Relaxed point defects in NiSb23O37H5 (P1)

Each is one defect in a periodic cell, named by the atoms that it adds and removes. Nearby atoms may have rearranged, and its site needn't be the most stable one. Unless it was free, the lattice is the bulk crystal's, which may come from another functional.

One Sb vacancy (H10Ni2O74Sb45, charge +1), loosely relaxed in r2SCAN+rVV10:
131
Lattice="-7.7461 -11.082 -0.0222 3.8555 -5.5059 11.7497 -7.7733 11.1014 0.0639" pbc="T T T"
O -11.496 -4.931 0.029
O -7.67 -8.953 0.071
O -11.689 -0.778 0.1
Sb -1.852 1.441 0.063
Sb -5.837 1.484 0.053
O -3.983 0.239 0.229
O -4.82 -2.177 0.349
Sb -13.685 1.29 0.273
H -10.858 -0.922 0.604
O -2.235 -2.6 0.825
H -3.209 -2.404 0.797
H -12.789 -1.972 0.972
H -3.855 -0.048 1.155
O -12.91 -2.86 1.383
O -9.336 0.103 1.415
O -10.119 -2.862 1.54
O -14.226 -0.107 1.54
O -1.539 0.133 1.518
O -6.435 0.264 1.502
H -11.09 -2.924 1.704
Sb -0.299 -1.365 1.684
Sb -7.823 -1.106 1.815
H -4.883 -1.699 1.947
Sb -7.728 -7.016 2.235
Sb -7.793 4.103 2.195
Sb -3.882 -6.857 2.259
Sb -3.871 4.201 2.298
O -9.271 2.778 2.499
O -9.195 -8.298 2.606
O -6.261 -8.312 2.592
O -2.406 -5.593 2.596
O -5.317 -5.541 2.606
O -6.309 2.838 2.551
O -5.313 5.52 2.639
O -10.143 -5.616 2.652
H -13.292 -0.841 2.701
O -4.768 -1.431 2.895
H -4.213 -2.146 3.277
H -12.378 -1.981 3.261
O -12.911 -1.214 3.533
O -7.817 0.565 3.804
Sb -5.963 1.321 3.778
Sb -9.634 1.375 3.856
Sb -1.798 1.443 4.043
O -7.706 -10.365 4.102
Sb -5.882 -9.585 4.098
O -3.878 -7.667 4.091
O -7.698 -6.252 4.093
Sb -2.001 -4.398 4.121
Sb -9.787 -4.329 4.107
Sb -5.676 -4.343 4.134
O -11.612 -3.578 4.116
O -3.823 -3.619 4.103
O -3.873 3.373 4.138
O -7.796 4.751 4.081
Sb -5.688 6.722 4.176
O -6.362 2.51 5.447
O -9.252 -8.324 5.541
O -9.252 2.563 5.456
O -6.225 -8.277 5.587
O -2.372 -5.705 5.591
O -10.132 -5.634 5.616
O -5.305 -5.608 5.635
O -5.308 5.388 5.626
Sb -7.767 -7.035 5.929
Sb -3.879 -6.927 5.911
Sb -7.776 3.885 5.877
Sb -3.814 4.147 5.925
Sb -3.769 -1.553 6.037
Sb -7.712 -1.485 6.008
Sb -11.572 -1.525 6.065
Sb 0.108 -1.221 6.052
O -9.18 -0.126 6.218
O -6.244 -0.13 6.158
O -6.166 -11.001 6.421
O -2.358 -2.891 6.441
O -5.296 -2.796 6.439
O -13.035 -2.809 6.48
O -10.107 -2.831 6.491
O -1.399 0.02 6.462
Sb -5.989 1.313 7.438
Sb -9.583 1.228 7.544
O -7.794 2.028 7.678
O -3.747 -11.731 7.807
O -3.791 -0.665 7.812
Sb -5.86 -9.704 7.886
O -7.697 -8.952 7.873
O -7.739 -1.997 7.904
O 0.105 -2.004 7.885
Sb -1.787 1.313 7.908
O -3.854 -4.857 8.037
Sb -1.991 -4.075 8.001
Sb -5.686 -4.024 7.96
Sb 2.089 -4.011 7.991
O -11.571 -4.787 8.127
Sb -9.715 -3.991 8.055
Ni -3.473 -8.197 8.196
Ni -4.369 2.996 8.169
O -6.192 0.127 9.011
O -9.242 0.17 9.177
O -5.263 -13.708 9.324
O -6.184 -10.983 9.35
O -2.36 -2.664 9.33
O -5.329 -2.668 9.356
O -10.057 -2.633 9.446
O -1.379 0.068 9.396
O -2.177 -8.134 9.561
O -5.547 2.873 9.611
Sb -3.767 -12.451 9.673
Sb -3.834 -1.388 9.673
Sb 0.107 -1.242 9.713
Sb -7.688 -1.007 9.653
Sb -3.87 -6.531 9.943
Sb -3.885 4.592 9.936
Sb -7.75 -6.974 9.971
O -9.186 -8.314 10.27
O -6.258 -8.236 10.33
O -5.426 -5.369 10.301
O -2.416 -5.313 10.315
O 2.418 -5.348 10.325
O -10.054 -5.415 10.383
O 0.16 -9.916 10.964
Sb -1.723 -9.258 11.172
Sb -5.683 1.678 11.215
O -3.84 3.585 11.634
Sb -5.847 -9.569 11.743
O -3.895 -7.394 11.701
H -0.775 -6.783 11.687
Sb -1.733 1.41 11.711
Sb -5.728 -3.985 11.769
O -3.941 -3.226 11.769

One Sb vacancy (H10Ni2O74Sb45, charge -1), loosely relaxed in r2SCAN+rVV10:
131
Lattice="-7.7461 -11.082 -0.0222 3.8555 -5.5059 11.7497 -7.7733 11.1014 0.0639" pbc="T T T"
O -3.792 -4.916 -0.006
Sb -13.65 1.13 0.048
Sb -5.631 -4.185 0.055
O -7.723 8.929 0.14
O -3.917 -0.869 0.15
Sb -9.717 6.895 0.3
H -10.92 -0.937 0.476
H -3.188 -1.237 0.697
H -12.814 -2.019 0.943
H -5.01 -1.99 1.103
O -9.363 0.001 1.186
O -10.078 -2.893 1.346
O -6.466 -0.029 1.31
O -12.909 -2.886 1.398
O -5.469 -2.785 1.462
O -1.462 -0.024 1.451
H -11.016 -2.936 1.634
O -2.326 -2.808 1.605
O -14.052 -0.089 1.558
Sb -8.047 -1.34 1.716
Sb -0.08 -1.339 1.896
O -9.851 5.388 2.043
Sb -7.779 -7.029 2.106
Sb -3.712 -6.807 2.065
H -5.935 0.151 2.152
Sb -7.924 4.218 2.163
Sb -3.889 4.18 2.236
O -9.347 2.765 2.323
O -9.237 -8.346 2.4
H -2.79 -3.086 2.438
H -12.446 -0.707 2.432
O -6.311 -8.293 2.485
O -10.127 -5.631 2.482
O -5 -5.363 2.493
O -5.264 5.586 2.512
O -6.57 2.794 2.819
O -11.679 -0.882 3.007
H -11.682 -1.841 3.202
O -5.277 0.574 3.529
O -8.089 0.474 3.76
Sb -9.813 1.602 3.84
O -7.765 -10.42 3.889
Sb -5.961 -9.602 3.926
O -7.798 -6.241 3.924
Sb -5.434 -4.06 3.94
O -11.507 -3.502 3.947
Sb -1.85 1.469 3.931
O -7.763 5.119 3.934
O -3.531 -7.504 4.008
Sb -9.719 -4.382 3.979
O -3.745 -3.117 4.041
Sb -5.612 6.854 4
H -4.835 -0.079 4.108
O -3.796 3.455 4.061
Sb -6.667 1.68 4.385
O -8.502 2.631 5.038
O -9.185 -8.348 5.38
O -6.297 -8.286 5.378
O -5.106 -5.458 5.403
O -10.142 -5.591 5.502
O -5.272 5.58 5.486
Sb -3.676 -1.715 5.69
O -5.948 2.869 5.713
Sb -7.78 -7.017 5.754
Sb -7.98 4.483 5.766
Sb -3.825 -6.845 5.87
O -2.092 -5.928 5.866
Sb -3.926 4.188 5.881
Sb 0.047 -1.265 6.018
Sb -7.972 -1.207 5.993
Sb -11.624 -1.364 6.133
O -6.539 0.375 6.078
O -2.156 -2.777 6.35
O -5.298 -2.728 6.258
O -1.394 0.068 6.333
O -6.226 -11.014 6.373
O -13.065 -2.711 6.422
O -10.081 -2.64 6.434
O -9.328 0.162 6.473
O -3.748 -0.802 7.623
Sb -5.639 -4.029 7.71
Sb -5.933 1.536 7.704
Sb -5.926 -9.691 7.807
O -7.786 -8.968 7.828
Ni -3.868 -8.324 7.824
O -3.802 -4.772 7.764
Sb -1.95 -4.074 7.816
Sb 2.102 -4.024 7.846
O -7.721 -1.948 7.79
Sb -1.885 1.284 7.789
O -3.846 -11.804 7.927
Sb -1.839 -9.69 7.942
O -11.592 -4.731 7.877
Sb -9.769 -4.018 7.855
O 0.091 -2.014 7.852
O -7.796 2.23 7.917
Ni -3.828 2.797 7.946
O -6.245 0.089 9.031
O -5.316 -2.749 9.212
O -5.302 -13.856 9.346
O -6.276 -10.966 9.291
O -1.48 0.011 9.26
O -10.073 -2.774 9.383
O -2.378 -2.815 9.358
O -9.209 0.058 9.362
Sb -3.842 -1.395 9.469
Sb -7.638 -1.167 9.61
Sb -3.782 -12.621 9.724
Sb 0.034 -1.228 9.662
Sb -7.882 -7.079 9.833
Sb -3.946 -6.877 9.81
Sb 0.062 -7.101 10.015
Sb -3.956 4.107 10.04
O -5.372 -5.529 10.081
O -6.343 -8.286 10.216
O -2.463 -5.615 10.232
O -9.263 -8.403 10.315
O -1.436 -8.397 10.326
O -10.195 -5.682 10.337
O 2.43 -5.609 10.282
O -6.237 2.806 10.553
Sb -5.723 -4.153 11.506
Sb -2.121 -4.187 11.541
Sb -5.884 -9.664 11.566
O -4.01 -7.625 11.633
O -3.816 -14.599 11.702
O -7.697 -10.483 11.693
O -7.88 -6.303 11.695
Sb 2.1 -4.256 11.723
O -3.908 -3.424 11.653
Sb -1.798 1.344 11.776

One Sb vacancy (H10Ni2O74Sb45, charge -3), loosely relaxed in r2SCAN+rVV10:
131
Lattice="-7.7461 -11.082 -0.0222 3.8555 -5.5059 11.7497 -7.7733 11.1014 0.0639" pbc="T T T"
Sb -5.664 -4.183 0.013
O -3.962 -0.799 0.016
O -7.739 8.943 0.102
Sb -9.739 6.867 0.29
H -10.928 -0.933 0.502
H -3.303 -1.104 0.678
H -12.833 -2.008 0.92
H -5.077 -1.969 0.963
O -9.348 0.011 1.254
O -12.975 -2.868 1.377
O -10.176 -2.919 1.419
O -5.511 -2.747 1.382
O -6.443 -0.007 1.398
O -1.454 0.008 1.408
O -14.103 -0.066 1.518
H -11.132 -2.992 1.638
O -2.312 -2.791 1.559
Sb -7.925 -1.268 1.734
Sb -0.119 -1.337 1.855
O -9.896 5.495 2.041
Sb -7.837 -6.999 2.122
Sb -3.728 -6.74 2.111
Sb -7.835 4.246 2.18
Sb -3.985 4.195 2.226
H -4.911 -0.474 2.277
O -9.271 -8.337 2.422
H -2.766 -3.08 2.397
H -12.672 -0.689 2.425
O -6.358 -8.253 2.477
O -10.202 -5.636 2.539
O -5.053 -5.302 2.484
O -9.222 2.852 2.489
O -5.33 5.625 2.515
O -6.319 2.901 2.562
O -4.069 -0.602 2.752
H -4.054 -1.543 3.06
O -12.019 -0.882 3.127
H -11.896 -1.85 3.162
O -7.75 -10.384 3.906
Sb -5.949 -9.526 3.94
O -7.824 -6.203 3.933
O -3.634 -7.38 4.013
Sb -9.803 -4.329 3.976
Sb -5.463 -4.037 3.985
O -11.608 -3.503 3.965
O -3.829 -3 3.989
O -7.845 0.775 3.972
Sb -1.85 1.462 3.953
Sb -9.642 1.632 3.996
Sb -6.01 1.605 4.047
O -7.719 4.995 4.007
Sb -5.71 6.842 4.039
O -3.932 3.475 4.08
O -9.239 -8.286 5.374
O -6.353 -8.257 5.399
O -10.179 -5.578 5.506
O -5.082 -5.38 5.458
O -9.194 2.851 5.491
O -6.363 2.881 5.52
O -5.307 5.592 5.526
Sb -7.809 -6.978 5.761
Sb -3.727 -1.55 5.81
Sb -3.702 -6.736 5.894
Sb -3.928 4.232 5.904
Sb -7.878 4.295 5.855
O -2.094 -5.649 5.964
Sb 0.034 -1.21 6
Sb -7.809 -1.123 6.025
Sb -11.609 -1.383 6.099
O -5.297 -2.678 6.33
O -6.242 -10.963 6.355
O -13.095 -2.695 6.399
O -10.143 -2.712 6.412
O -2.22 -2.703 6.364
O -1.407 0.119 6.357
O -6.355 0.174 6.377
O -9.292 0.139 6.472
Sb -1.952 -4.106 7.721
O -3.76 -0.698 7.746
Sb -5.949 -9.652 7.808
O -7.818 -8.925 7.836
Ni -3.912 -8.28 7.846
Sb -5.643 -4.003 7.754
Sb 2.066 -4.003 7.83
O -7.775 -1.96 7.828
O 0.105 -1.956 7.824
Sb -1.921 1.32 7.821
Sb -5.95 1.437 7.819
O -3.86 -11.803 7.889
Sb -1.867 -9.679 7.883
O -3.825 -4.751 7.868
O -11.629 -4.739 7.878
Sb -9.8 -4.008 7.868
Ni -3.906 2.809 7.907
O -7.797 2.179 7.987
O -6.265 0.103 9.237
O -5.325 -13.832 9.326
O -6.297 -10.95 9.276
O -2.333 -2.76 9.296
O -5.327 -2.725 9.26
O -9.256 0.066 9.345
O -1.477 0.073 9.293
O -10.128 -2.761 9.386
Sb -3.798 -1.444 9.565
Sb -7.706 -1.177 9.647
Sb 0.003 -1.223 9.644
Sb -3.82 -12.575 9.697
Sb -3.953 -6.85 9.835
Sb 0.04 -7.122 9.927
Sb -7.886 -7.044 9.859
Sb -4.004 4.129 10.011
O -5.409 -5.527 10.147
O -9.29 -8.364 10.3
O -1.468 -8.383 10.304
O -6.391 -8.281 10.253
O -10.231 -5.659 10.323
O -2.469 -5.628 10.264
O 2.408 -5.565 10.252
O -6.237 2.828 10.51
Sb -5.918 -9.627 11.62
Sb -5.701 -4.142 11.577
O -3.85 -14.555 11.687
O -7.735 -10.463 11.711
O 0.028 -10.402 11.717
O -4.065 -7.634 11.659
O -7.899 -6.301 11.735
Sb -2.104 -4.281 11.677
Sb 2.067 -4.227 11.702
O -3.885 -3.423 11.657
Sb -1.835 1.363 11.741
Sb -9.837 -4.342 11.777

One Sb vacancy (H10Ni2O74Sb45, charge -5), loosely relaxed in r2SCAN+rVV10:
131
Lattice="-7.7461 -11.082 -0.0222 3.8555 -5.5059 11.7497 -7.7733 11.1014 0.0639" pbc="T T T"
O -3.825 -4.871 -0.002
Sb -5.646 -4.155 0.005
Sb -13.586 1.088 0.06
Sb -9.653 6.828 0.312
H -10.847 -1.092 0.496
O -7.726 8.165 0.548
H -3.237 -0.946 0.569
H -4.981 -1.967 0.926
O -1.505 -0.249 1.02
H -12.964 -1.998 1.061
O -14.153 -0.387 1.271
O -9.268 0.027 1.337
O -12.847 -2.903 1.431
O -10.165 -2.888 1.432
O -5.465 -2.712 1.362
O -6.389 0.033 1.419
H -11.141 -2.938 1.605
O -2.347 -2.871 1.596
Sb -7.839 -1.268 1.744
Sb -0.242 -1.514 1.844
Sb -3.729 -6.71 2.119
O -9.869 5.486 2.112
Sb -7.832 -6.977 2.153
Sb -3.973 4.239 2.187
Sb -7.856 4.263 2.179
H -4.851 -0.475 2.255
O -9.236 -8.34 2.433
H -2.819 -3.174 2.397
O -6.351 -8.213 2.533
O -10.186 -5.618 2.549
O -5.059 -5.292 2.518
H -12.914 -0.722 2.451
O -9.23 2.842 2.478
O -6.348 2.898 2.531
O -5.33 5.625 2.558
O -4.035 -0.614 2.769
H -4.025 -1.561 3.042
H -12.037 -1.801 3.197
O -12.317 -0.863 3.222
O -7.714 -10.313 3.92
O -7.852 0.756 3.941
Sb -5.921 -9.457 4.022
O -3.663 -7.379 4.018
O -7.814 -6.16 3.954
Sb -9.809 -4.314 4.002
Sb -5.473 -4.043 4.028
O -11.605 -3.484 4.008
O -3.843 -3.012 4.011
Sb -1.825 1.485 3.98
Sb -9.642 1.612 3.977
Sb -6.017 1.592 3.994
O -3.926 3.455 4.016
O -7.732 4.99 4.013
Sb -5.698 6.845 4.075
O -9.232 -8.249 5.377
O -6.351 -8.176 5.453
O -10.185 -5.612 5.485
O -5.089 -5.393 5.482
O -6.401 2.845 5.474
O -9.223 2.852 5.464
O -5.288 5.559 5.526
Sb -7.835 -6.919 5.796
Sb -3.748 -1.561 5.811
Sb -7.875 4.268 5.848
Sb -3.706 -6.754 5.907
Sb -3.921 4.173 5.869
O -2.103 -5.655 5.97
Sb -7.865 -1.184 6.03
Sb 0.065 -1.153 6.016
Sb -11.576 -1.409 6.131
O -5.306 -2.717 6.331
O -6.376 0.092 6.295
O -1.429 0.146 6.318
O -6.245 -10.881 6.373
O -13.065 -2.689 6.435
O -2.237 -2.712 6.357
O -10.124 -2.721 6.479
O -9.285 0.143 6.485
Sb -1.952 -4.086 7.728
O -3.799 -0.733 7.739
Sb -5.921 1.397 7.692
O -7.861 -8.903 7.798
Sb -5.653 -4.002 7.798
O -7.736 -1.958 7.846
O 0.074 -1.888 7.837
Sb -1.967 1.37 7.779
O -3.847 -11.78 7.914
Sb -1.845 -9.671 7.902
Sb -5.991 -9.583 7.859
Ni -3.9 -8.274 7.862
O -3.823 -4.738 7.886
Sb 2.073 -4.055 7.87
O -7.766 2.161 7.935
Ni -3.974 2.803 7.862
O -11.599 -4.727 7.97
Sb -9.751 -4.052 7.991
O -6.261 0.144 9.186
O -1.526 0.113 9.241
O -5.318 -13.819 9.331
O -6.313 -10.915 9.286
O -5.337 -2.7 9.274
O -2.341 -2.748 9.302
O -10.056 -2.682 9.4
O -9.233 0.08 9.36
Sb -3.802 -1.427 9.572
Sb -3.8 -12.577 9.708
Sb -7.671 -1.15 9.653
Sb -0.042 -1.144 9.655
Sb -3.955 -6.824 9.838
Sb 0.055 -7.067 9.879
Sb -7.978 -6.916 9.871
O 2.033 -5.426 9.901
Sb -4.239 4.053 10.01
O -9.6 -5.372 10.093
O -5.36 -5.473 10.174
O -1.4 -8.4 10.275
O -6.416 -8.248 10.26
O -2.45 -5.61 10.261
O -9.335 -8.265 10.381
O -6.134 2.973 10.578
O -3.795 -14.742 11.524
Sb 2.074 -4.248 11.526
Sb -5.96 -9.603 11.604
O -7.755 -10.444 11.702
O -4.012 -7.583 11.663
O -0.164 -6.316 11.733
O -7.741 -6.216 11.745
Sb -2.093 -4.253 11.67
Sb -5.702 -4.16 11.652
O -3.882 -3.42 11.67
Sb -1.929 1.435 11.782

One O vacancy (H10Ni2O73Sb46, charge +1, atomic moments summing to 0.5 μB), loosely relaxed in r2SCAN+rVV10:
131
Lattice="-7.7461 -11.082 -0.0222 3.8555 -5.5059 11.7497 -7.7733 11.1014 0.0639" pbc="T T T"
O -3.942 -0.774 0.016
H -3.136 -0.952 0.549
H -10.927 -0.888 0.536
H -12.814 -1.951 0.917
H -5.064 -1.985 0.899
O -5.198 -2.861 1.329
O -1.518 -0.003 1.342
O -9.309 0.069 1.257
O -10.117 -2.857 1.39
O -12.955 -2.809 1.378
O -6.419 -0.09 1.401
O -2.402 -2.946 1.482
O -14.084 -0.031 1.481
H -11.073 -2.905 1.619
H -3.373 -2.981 1.651
Sb -7.982 -1.28 1.741
Sb -0.088 -1.276 1.787
Sb -7.768 -6.961 2.131
Sb -3.984 -6.883 2.217
Sb -3.89 4.28 2.187
Sb -7.982 3.843 2.323
O -9.208 -8.293 2.435
H -12.539 -0.591 2.382
O -6.256 -8.214 2.509
O -10.138 -5.561 2.542
O -5.351 -5.489 2.475
H -5.353 -0.781 2.544
O -6.301 2.819 2.54
O -5.293 5.65 2.485
O -2.425 -5.676 2.561
O -11.815 -0.779 3.01
H -11.793 -1.747 3.118
H -4.445 -1.872 3.212
O -4.971 -1.076 3.402
O -7.75 -10.358 3.901
Sb -2.025 -4.294 3.94
O -3.844 -3.519 3.945
Sb -1.827 1.511 3.938
Sb -5.923 -9.54 3.985
O -7.753 -6.168 3.958
Sb -9.771 -4.253 3.993
Sb -5.688 -4.23 4.001
O -11.588 -3.446 3.977
O -7.639 0.737 4.012
O -3.93 3.519 4.048
O -7.738 4.9 3.987
Sb -5.67 6.87 4.002
O -3.893 -7.606 4.066
Sb -5.804 1.609 4.06
Sb -9.457 1.382 4.342
O -9.236 -8.261 5.373
O -6.342 -8.27 5.45
O -10.158 -5.525 5.49
O -5.315 -5.514 5.486
O -2.373 -5.535 5.485
O -9.163 2.909 5.527
O -6.288 2.874 5.51
O -5.334 5.564 5.49
Sb -7.794 -6.965 5.79
Sb -3.851 -6.793 5.874
Sb -7.691 4.218 5.861
Sb -3.87 4.27 5.885
Sb -11.619 -1.419 6.049
Sb -7.607 -1.154 5.986
Sb 0.011 -1.171 6.026
Sb -3.795 -1.372 6.054
O -9.152 0.278 6.273
O -6.255 -10.954 6.362
O -13.102 -2.701 6.387
O -10.113 -2.691 6.377
O -2.336 -2.699 6.375
O -5.326 -2.647 6.355
O -1.465 0.124 6.42
O -6.199 0.178 6.415
O -3.802 -11.77 7.819
Sb -5.911 -9.646 7.8
Sb -1.808 -9.617 7.833
Ni -3.863 -8.264 7.832
O -3.834 -4.74 7.808
Sb -9.769 -3.982 7.846
Sb -5.659 -3.987 7.796
Sb -1.998 -3.992 7.838
Sb 2.084 -4.003 7.833
O 0.038 -1.963 7.842
O -7.727 -1.87 7.813
O -7.763 -8.894 7.851
O -11.602 -4.729 7.861
O -3.834 -0.666 7.906
Sb -1.856 1.398 7.882
Sb -5.876 1.452 7.895
O -7.729 2.217 7.914
Ni -3.863 2.848 7.903
O -5.291 -13.807 9.299
O -6.252 -10.943 9.262
O -5.3 -2.745 9.336
O -2.337 -2.737 9.35
O -9.21 0.124 9.271
O -6.24 0.15 9.338
O -1.469 0.096 9.325
O -10.087 -2.708 9.35
Sb -3.796 -12.529 9.642
Sb -3.807 -1.452 9.715
Sb -7.722 -1.154 9.652
Sb 0.038 -1.183 9.661
Sb -7.808 -7.024 9.855
Sb -0.001 -7.014 9.887
Sb -3.885 -6.87 9.854
Sb -3.902 4.238 9.946
O -5.34 -5.538 10.126
O -6.312 -8.263 10.249
O -1.458 -8.33 10.247
O 2.426 -5.537 10.216
O -9.237 -8.326 10.299
O -10.164 -5.577 10.293
O -2.413 -5.6 10.257
O -6.312 2.822 10.377
Sb -5.682 -4.155 11.511
Sb -5.878 -9.62 11.622
O -3.801 -14.521 11.685
O 0.04 -10.477 11.69
O -7.701 -10.431 11.725
Sb -1.79 -9.691 11.658
O -3.963 -7.651 11.68
O -7.854 -6.234 11.712
Sb -2.065 -4.309 11.749
Sb 2.116 -4.158 11.65
O -3.858 -3.429 11.714
Sb -5.909 1.446 11.742
Sb -9.781 -4.282 11.766
Sb -1.798 1.406 11.753
O -3.94 3.468 11.778

One O vacancy (H10Ni2O73Sb46, charge -3, atomic moments summing to 0.4 μB), loosely relaxed in r2SCAN+rVV10:
131
Lattice="-7.7461 -11.082 -0.0222 3.8555 -5.5059 11.7497 -7.7733 11.1014 0.0639" pbc="T T T"
O -3.768 -4.968 0.074
Sb -13.563 1.122 0.124
H -3.186 -0.91 0.482
H -10.925 -0.915 0.554
H -12.834 -2.015 0.934
H -5.046 -2.035 0.895
O -1.514 0.012 1.244
O -9.308 0.001 1.274
O -12.987 -2.886 1.363
O -10.13 -2.882 1.409
O -5.169 -2.882 1.376
O -2.343 -2.907 1.352
O -6.373 -0.079 1.429
O -14.136 -0.162 1.517
H -11.081 -2.96 1.641
H -3.304 -2.949 1.569
Sb -0.212 -1.361 1.72
Sb -7.918 -1.292 1.742
Sb -7.75 -6.974 2.105
Sb -3.835 -6.858 2.165
Sb -7.813 4.122 2.182
Sb -3.865 4.238 2.192
O -9.207 -8.283 2.434
H -4.863 -0.682 2.356
O -6.305 -8.284 2.452
O -10.13 -5.57 2.521
O -5.292 -5.51 2.473
H -12.727 -0.755 2.454
O -9.253 2.796 2.484
O -6.319 2.829 2.486
O -5.301 5.581 2.496
O -2.356 -5.602 2.56
O -4.153 -0.849 3.005
H -4.081 -1.819 3.084
O -11.994 -0.891 3.086
H -11.882 -1.856 3.199
O -7.763 -10.354 3.941
O -7.733 -6.159 3.925
Sb -5.65 -4.221 3.948
O -11.591 -3.508 3.949
O -3.817 -3.475 3.927
O -7.784 0.718 3.895
Sb -1.844 1.515 3.936
Sb -5.929 -9.534 3.967
O -3.942 -7.578 4.019
Sb -9.773 -4.279 3.997
Sb -2.002 -4.275 3.983
Sb -9.614 1.495 4.037
Sb -5.974 1.54 3.968
O -3.889 3.465 4.031
O -7.71 4.95 3.992
Sb -5.674 6.802 4.019
O -9.247 2.94 5.317
O -9.235 -8.246 5.359
O -6.356 -8.24 5.401
O -10.11 -5.596 5.441
O -6.334 2.829 5.421
O -5.311 -5.479 5.453
O -2.416 -5.506 5.493
O -5.26 5.536 5.484
Sb -7.805 -6.934 5.771
Sb -3.871 -6.823 5.849
Sb -7.778 4.105 5.869
Sb -3.828 4.228 5.868
Sb 0.023 -1.12 6.007
Sb -3.884 -1.375 6.087
Sb -11.628 -1.311 6.126
Sb -7.892 -1.106 6.147
O -9.328 0.282 6.186
O -6.263 -10.905 6.386
O -5.335 -2.703 6.393
O -2.387 -2.684 6.364
O -1.481 0.139 6.411
O -13.089 -2.655 6.459
O -10.142 -2.605 6.46
O -6.364 0.162 6.487
Sb -5.896 -9.569 7.809
O -7.792 -8.862 7.831
Ni -3.853 -8.241 7.803
O -3.822 -4.763 7.846
Sb -5.66 -4.047 7.821
Sb -2.001 -3.996 7.799
Sb 2.063 -4.049 7.83
O 0.001 -1.92 7.814
O -7.765 2.459 7.765
O -3.788 -11.704 7.911
O -11.598 -4.718 7.926
O -3.838 -0.691 7.938
Sb -1.87 1.397 7.893
Sb -6.013 1.515 7.887
Ni -3.888 2.819 7.875
Sb -1.878 -9.786 7.959
O -7.979 -1.764 8.027
Sb -9.857 -3.673 8.177
O -5.448 -13.913 9.349
O -6.289 -10.858 9.263
O -5.263 -2.77 9.302
O -2.307 -2.767 9.344
O -1.45 0.095 9.331
O -6.456 0.285 9.39
Sb 0.107 -1.184 9.638
Sb -3.581 -12.686 9.679
Sb -3.789 -1.507 9.733
Sb -0.115 -7.068 9.817
Sb -3.955 -6.875 9.818
Sb -7.82 -6.99 9.861
Sb -3.896 4.251 9.886
Sb -7.61 -1.349 9.964
O 2.424 -5.555 10.165
O -5.376 -5.511 10.175
O -1.662 -11.754 10.259
O -1.432 -8.461 10.307
O -9.218 -8.343 10.278
O -6.327 -8.239 10.275
O -2.426 -5.657 10.252
O -10.132 -5.626 10.339
O -6.341 2.868 10.303
Sb 2.152 -4.121 11.53
O -3.719 -14.602 11.628
Sb -5.87 -9.62 11.618
Sb -5.685 -4.124 11.611
Sb -5.896 1.442 11.605
O -7.693 -10.444 11.729
Sb -1.789 -9.818 11.733
O -3.985 -7.632 11.667
O -0.14 -6.274 11.694
Sb -2.035 -4.353 11.715
O -3.824 -3.466 11.651
Sb -1.797 1.366 11.694
O -3.957 3.423 11.705
O -7.881 -6.293 11.761
